Relaxed crystal structures

GdO(OH) (R3m), relaxed in r2SCAN+rVV10:
{"group": "R3m", "cell": {"a": 3.58, "c": 14.327}, "sites": [["Gd", "3a", 0, 0, 0], ["O", "3a", 0, 0, 0.4186], ["O", "3a", 0, 0, 0.6038], ["H", "3a", 0, 0, 0.4884]]}

Gd(OH)3 (P21), relaxed in r2SCAN+rVV10:
{"group": "P2_1", "cell": {"a": 3.501, "b": 7.214, "c": 4.983, "beta": 106.68}, "sites": [["Gd", "2a", 0.7536, 0, 0.0101], ["O", "2a", 0.6, 0.5064, 0.6414], ["O", "2a", 0.8376, 0.3148, 0.2108], ["O", "2a", 0.8374, 0.6915, 0.1855], ["H", "2a", 0.5756, 0.6389, 0.6106], ["H", "2a", 0.8425, 0.3685, 0.391], ["H", "2a", 0.9152, 0.6747, 0.3859]]}

Gd(OH)2Cl (P4mm), relaxed in r2SCAN+rVV10:
{"group": "P4mm", "cell": {"a": 3.927, "c": 5.64}, "sites": [["Gd", "1a", 0, 0, 0], ["O", "2c", 0.5, 0, 0.1823], ["H", "2c", 0.5, 0, 0.3529], ["Cl", "1b", 0.5, 0.5, 0.7154]]}
